Relaxed structures: Pm-3m SrHg(111) on Pm-3m VIr3(111)

1 cell of SrHg(111) on 1 of VIr3(111), with [01-1] along [10-1]; the film is strained by −3.8% and −3.8% in the plane and +2.9% along its normal. The learned potential PET-MAD placed the film on the substrate, for up to three pairs of terminations. DFT then relaxed up to 6 Å on each side of the interface, with the rest of the substrate held and the rest of the film rigid, and the same atoms of each slab alone.

The interface (6 Hg, 18 Ir, 6 Sr and 6 V atoms), relaxed in r2SCAN+rVV10:
36
Lattice="5.3735 0 0 -2.6868 4.6536 0 0 0 40.32" pbc="T T F"
V 2.688 1.549 7.337
Ir 0.002 1.585 7.277
Ir -1.313 3.859 7.278
Ir 1.316 3.86 7.276
V -0.003 3.103 9.316
Ir 1.338 0.774 9.411
Ir 4.033 0.774 9.409
Ir 2.687 3.108 9.411
Ir 2.688 0.005 11.605
Ir 1.345 2.324 11.606
Ir 4.027 2.327 11.605
V -2.682 4.653 11.659
V 2.688 1.551 13.737
Ir 0.002 1.551 13.799
Ir -1.337 3.876 13.802
Ir 1.346 3.877 13.799
Ir 1.333 0.77 15.992
Ir 4.04 0.771 15.997
Ir 2.687 3.115 15.992
V 0 3.104 16.096
Ir -1.328 2.335 18.146
Ir 1.33 2.336 18.142
V -2.676 4.648 18.089
Ir 0.001 4.638 18.146
Hg -0.007 3.107 20.524
Sr 2.68 1.555 20.953
Hg 5.367 0.004 22.359
Sr -0.002 3.103 23.716
Hg 2.671 1.559 24.948
Sr -2.684 4.651 26.033
Hg 0.002 3.1 27.206
Sr 2.686 1.541 28.37
Hg 2.689 4.648 29.576
Sr 0.003 3.111 30.7
Hg 2.694 1.55 31.859
Sr 0.005 0.001 33.112

The strained slab of Pm-3m SrHg(111) alone (6 Hg and 6 Sr atoms), relaxed in r2SCAN+rVV10:
12
Lattice="5.3735 0 0 -2.6868 4.6536 0 0 0 25.92" pbc="T T F"
Hg -0.054 3.13 6.814
Sr 2.654 1.566 7.46
Hg 2.688 4.649 8.689
Sr -0.003 3.1 9.974
Hg 2.669 1.557 11.053
Sr -2.683 4.647 12.241
Hg 0.004 3.096 13.414
Sr 2.687 1.537 14.578
Hg 2.69 4.644 15.784
Sr 0.005 3.107 16.908
Hg 2.695 1.546 18.067
Sr -2.68 4.651 19.32

The interface (6 Hg, 18 Ir, 6 Sr and 6 V atoms), relaxed in r2SCAN+rVV10:
36
Lattice="5.3735 0 0 -2.6868 4.6536 0 0 0 40.32" pbc="T T F"
Ir 0.002 1.585 7.396
Ir -1.313 3.859 7.397
Ir 1.316 3.86 7.395
V 2.688 1.549 7.455
V -0.003 3.103 9.435
Ir 1.338 0.774 9.53
Ir 4.033 0.774 9.527
Ir 2.687 3.108 9.529
Ir 2.688 0.005 11.724
Ir 1.345 2.324 11.725
Ir 4.027 2.327 11.724
V -2.682 4.653 11.778
V 2.689 1.55 13.85
Ir 0.004 1.551 13.917
Ir -1.336 3.875 13.921
Ir 1.347 3.874 13.917
Ir 1.334 0.768 16.114
Ir 4.04 0.769 16.114
Ir 2.689 3.115 16.114
V 0 3.102 16.206
V -2.676 4.647 18.199
Ir -1.32 2.339 18.265
Ir 1.325 2.337 18.257
Ir 0.001 4.626 18.265
Hg -0.001 3.098 20.729
Sr 2.683 1.547 20.831
Sr 2.692 4.642 22.751
Hg 2.69 1.539 24.162
Sr -0.002 3.093 25.06
Hg 2.678 4.648 26.243
Sr 2.678 1.546 27.416
Hg -0.005 3.1 28.645
Sr 2.681 4.65 29.703
Hg 2.675 1.544 30.902
Sr -0.006 3.1 32.144
Hg 2.679 4.649 33.07

The strained slab of Pm-3m SrHg(111) alone (6 Hg and 6 Sr atoms), relaxed in r2SCAN+rVV10:
12
Lattice="5.3735 0 0 -2.6868 4.6536 0 0 0 25.92" pbc="T T F"
Sr 2.704 1.521 6.604
Hg 0.03 3.065 7.904
Sr 2.688 4.631 9.065
Hg 2.678 1.534 10.12
Sr 0 3.078 11.383
Hg 2.7 4.625 12.502
Sr 2.7 1.523 13.675
Hg 0.017 3.077 14.904
Sr -2.67 4.628 15.962
Hg 2.697 1.522 17.161
Sr 0.016 3.078 18.403
Hg 2.702 4.626 19.329
